Relaxed crystal structures

Ba2CuTe3 (P-4m2), relaxed in r2SCAN:
{"group": "P-4m2", "cell": {"a": 4.652, "c": 10.258}, "sites": [["Ba", "2g", 0, 0.5, 0.2565], ["Cu", "1a", 0, 0, 0], ["Te", "1d", 0, 0, 0.5], ["Te", "2g", 0, 0.5, 0.8746]]}

Ba2CuTe3 (Pnma), relaxed in r2SCAN:
{"group": "Pnma", "cell": {"a": 9.555, "b": 4.699, "c": 18.838}, "sites": [["Ba", "4c", 0.4014, 0.25, 0.7085], ["Ba", "4c", 0.2349, 0.25, 0.4548], ["Cu", "4c", 0.3631, 0.25, 0.1369], ["Te", "4c", 0.3275, 0.25, 0.2748], ["Te", "4c", 0.1263, 0.25, 0.0669], ["Te", "4c", 1.0175, 0.25, 0.6068]]}

Ba2CuTe3 (Cmcm), relaxed in r2SCAN:
{"group": "Cmcm", "cell": {"a": 5.045, "b": 70.538, "c": 5.05}, "sites": [["Ba", "4c", 0, 0.0755, 0.25], ["Ba", "4c", 0, 0.175, 0.25], ["Ba", "4c", 0, 0.2749, 0.25], ["Ba", "4c", 0, 0.3747, 0.25], ["Cu", "8e", 0.2509, 0, 0], ["Te", "4c", 0, 0.125, 0.25], ["Te", "4c", 0, 0.225, 0.25], ["Te", "4c", 0, 0.3248, 0.25], ["Te", "4c", 0, 0.4239, 0.25], ["Te", "4c", 0, 0.5271, 0.25], ["Te", "4c", 0, 0.9732, 0.25]]}

Ba2CuTe3 (Cmcm), no spin, relaxed in r2SCAN:
{"group": "Cmcm", "cell": {"a": 5.037, "b": 73.339, "c": 5.036}, "sites": [["Cu", "8e", 0.2486, 0, 0], ["Te", "4c", 0, 0.5259, 0.25], ["Te", "4c", 0, 0.974, 0.25], ["Ba", "4c", 0, 0.5825, 0.25], ["Te", "4c", 0, 0.9179, 0.25], ["Ba", "4c", 0, 0.8702, 0.25], ["Te", "4c", 0, 0.6298, 0.25], ["Ba", "4c", 0, 0.6779, 0.25], ["Te", "4c", 0, 0.822, 0.25], ["Ba", "4c", 0, 0.774, 0.25], ["Te", "4c", 0, 0.726, 0.25]]}

Ba2CuTe3 (Cmcm), relaxed in r2SCAN:
{"group": "Cmcm", "cell": {"a": 5.052, "b": 212.784, "c": 5.052}, "sites": [["Cu", "8e", 0.25, 0, 0], ["Cu", "16h", 0.2505, 0.035, -0.0005], ["Te", "4c", 0, 0.5089, 0.25], ["Te", "4c", 0, 0.9911, 0.25], ["Te", "4c", 0, 0.0261, 0.25], ["Te", "4c", 0, 0.474, 0.25], ["Te", "4c", 0, 0.5439, 0.25], ["Te", "4c", 0, 0.9561, 0.25], ["Ba", "4c", 0, 0.0598, 0.25], ["Te", "4c", 0, 0.44, 0.25], ["Te", "4c", 0, 0.0762, 0.25], ["Ba", "4c", 0, 0.4237, 0.25], ["Ba", "4c", 0, 0.0928, 0.25], ["Te", "4c", 0, 0.4072, 0.25], ["Te", "4c", 0, 0.1093, 0.25], ["Ba", "4c", 0, 0.3906, 0.25], ["Ba", "4c", 0, 0.1259, 0.25], ["Te", "4c", 0, 0.3741, 0.25], ["Te", "4c", 0, 0.1424, 0.25], ["Ba", "4c", 0, 0.3576, 0.25], ["Ba", "4c", 0, 0.159, 0.25], ["Te", "4c", 0, 0.341, 0.25], ["Te", "4c", 0, 0.1755, 0.25], ["Ba", "4c", 0, 0.3245, 0.25], ["Ba", "4c", 0, 0.1921, 0.25], ["Te", "4c", 0, 0.3079, 0.25], ["Te", "4c", 0, 0.2086, 0.25], ["Ba", "4c", 0, 0.2914, 0.25], ["Ba", "4c", 0, 0.2252, 0.25], ["Te", "4c", 0, 0.2748, 0.25], ["Te", "4c", 0, 0.2417, 0.25], ["Ba", "4c", 0, 0.2583, 0.25]]}

Ba2CuTe3 (P1), relaxed in r2SCAN:
{"group": "P1", "cell": {"a": 5.011, "b": 5.012, "c": 35.401, "alpha": 94.47, "beta": 90.71, "gamma": 89.77}, "sites": [["Cu", "1a", 0, 0.25, 0], ["Cu", "1a", 0.4965, 0.2427, -0.0007], ["Cu", "1a", 0.0166, 0.7508, -0.0009], ["Cu", "1a", 0.7929, 0.5045, 0.0847], ["Te", "1a", 0.7457, 0.0128, 0.0538], ["Te", "1a", 0.2693, 0.5391, 0.0548], ["Te", "1a", 0.254, 0.9636, 0.9458], ["Te", "1a", 0.7375, 0.4799, 0.9477], ["Ba", "1a", 0.2381, 0.1043, 0.146], ["Te", "1a", 0.7394, 0.6094, 0.1556], ["Ba", "1a", 0.7533, 0.6564, 0.2524], ["Te", "1a", 0.2525, 0.1543, 0.2481], ["Ba", "1a", 0.2614, 0.2105, 0.3504], ["Te", "1a", 0.7615, 0.7105, 0.3506], ["Ba", "1a", 0.7701, 0.7659, 0.4512], ["Te", "1a", 0.2699, 0.2651, 0.4497], ["Ba", "1a", 0.2786, 0.3208, 0.5508], ["Te", "1a", 0.7786, 0.8204, 0.5501], ["Ba", "1a", 0.7873, 0.8762, 0.6512], ["Te", "1a", 0.2872, 0.3754, 0.6497], ["Ba", "1a", 0.2959, 0.4313, 0.7505], ["Te", "1a", 0.796, 0.9314, 0.7506], ["Ba", "1a", 0.806, 0.9887, 0.8514], ["Te", "1a", 0.3025, 0.4828, 0.8478]]}

Ba2CuTe3 (C2/m), relaxed in r2SCAN:
{"group": "C2/m", "cell": {"a": 18.425, "b": 4.903, "c": 13.783, "beta": 130.63}, "sites": [["Cu", "4i", 0.0716, 0, 0.1085], ["Te", "4i", 0.0873, 0, 0.931], ["Te", "4i", 0.2273, 0, 0.3335], ["Te", "4i", -0.0166, 0, 0.3859], ["Ba", "4i", 0.5831, 0, 0.3291], ["Ba", "4i", 0.7435, 0, 0.1677]]}

Ba2CuTe3 (P-1), relaxed in r2SCAN:
{"group": "P-1", "cell": {"a": 5.066, "b": 7.1, "c": 75.025, "alpha": 88.42, "beta": 91.94, "gamma": 89.99}, "sites": [["Te", "2i", 0.7685, 0.2629, -0.0017], ["Cu", "2i", 0.0427, 1.0436, 0.0196], ["Cu", "2i", 0.546, 0.973, 0.0167], ["Te", "2i", 0.363, 0.2655, 0.0362], ["Te", "2i", 0.8703, 0.726, 0.0335], ["Cu", "2i", 0.1729, 0.9485, 0.0526], ["Cu", "2i", 0.6775, 1.0114, 0.0495], ["Te", "2i", 0.9653, 0.2476, 0.0672], ["Te", "2i", 0.4923, 0.7321, 0.0701], ["Cu", "2i", 0.2341, -0.009, 0.0874], ["Cu", "2i", 0.7326, -0.0613, 0.0932], ["Te", "2i", 0.5469, 0.2759, 0.0943], ["Te", "2i", 0.0616, 0.8463, 0.1187], ["Ba", "2i", 0.0601, 0.3502, 0.1226], ["Te", "2i", 0.5776, 0.3507, 0.1547], ["Ba", "2i", 0.5755, 0.8522, 0.1518], ["Te", "2i", 0.0921, 0.8414, 0.1854], ["Ba", "2i", 0.0935, 0.3411, 0.187], ["Te", "2i", 0.6098, 0.3314, 0.2198], ["Ba", "2i", 0.609, 0.8317, 0.2188], ["Te", "2i", 0.1257, 0.822, 0.252], ["Ba", "2i", 0.1261, 0.3219, 0.2526], ["Te", "2i", 0.6426, 0.3123, 0.2855], ["Ba", "2i", 0.6424, 0.8124, 0.2852], ["Te", "2i", 0.159, 0.8027, 0.3182], ["Ba", "2i", 0.1591, 0.3027, 0.3184], ["Te", "2i", 0.6756, 0.2931, 0.3514], ["Ba", "2i", 0.6755, 0.7931, 0.3513], ["Te", "2i", 0.1921, 0.7835, 0.3844], ["Ba", "2i", 0.1921, 0.2835, 0.3844], ["Te", "2i", 0.7087, 0.2739, 0.4174], ["Ba", "2i", 0.7086, 0.7739, 0.4174], ["Te", "2i", 0.2252, 0.7643, 0.4504], ["Ba", "2i", 0.2252, 0.2643, 0.4505], ["Te", "2i", 0.7417, 0.2548, 0.4835], ["Ba", "2i", 0.7417, 0.7548, 0.4835]]}

Ba2CuTe3 (Pnma), relaxed in r2SCAN:
{"group": "Pnma", "cell": {"a": 13.569, "b": 4.693, "c": 13.301}, "sites": [["Ba", "4c", 0.1779, 0.25, 0.4917], ["Ba", "4c", 0.5083, 0.25, 0.6798], ["Cu", "4c", 0.265, 0.25, 0.2008], ["Te", "4c", 0.1378, 0.25, 0.0537], ["Te", "4c", 0.4488, 0.25, 0.1354], ["Te", "4c", 0.267, 0.25, 0.7878]]}

Ba2CuTe3 (P21/c), relaxed in r2SCAN:
{"group": "P2_1/c", "cell": {"a": 52.695, "b": 7.016, "c": 7.063, "beta": 93.3}, "sites": [["Ba", "4e", 0.0335, 0.0001, 0.2644], ["Ba", "4e", 0.1011, 0.5002, 0.2934], ["Ba", "4e", 0.1671, 0.0005, 0.3216], ["Ba", "4e", 0.238, 0.0034, 0.857], ["Ba", "4e", 0.3634, 0.505, 0.4942], ["Ba", "4e", 0.4383, 0.5056, 0.0277], ["Cu", "4e", 0.2801, 0.0506, 0.3292], ["Cu", "4e", 0.323, 0.5514, 0.0156], ["Cu", "4e", 0.478, 0.5494, 0.5785], ["Te", "4e", 0.0337, 0.5001, 0.2645], ["Te", "4e", 0.1005, 0.0002, 0.2931], ["Te", "4e", 0.1688, 0.5005, 0.3225], ["Te", "4e", 0.2324, 0.501, 0.8535], ["Te", "4e", 0.3007, 0.699, 0.2953], ["Te", "4e", 0.3018, 0.1989, 0.0486], ["Te", "4e", 0.3709, 0.002, 0.4986], ["Te", "4e", 0.4301, 0.003, 0.0245], ["Te", "4e", 0.4999, 0.2054, 0.6263]]}
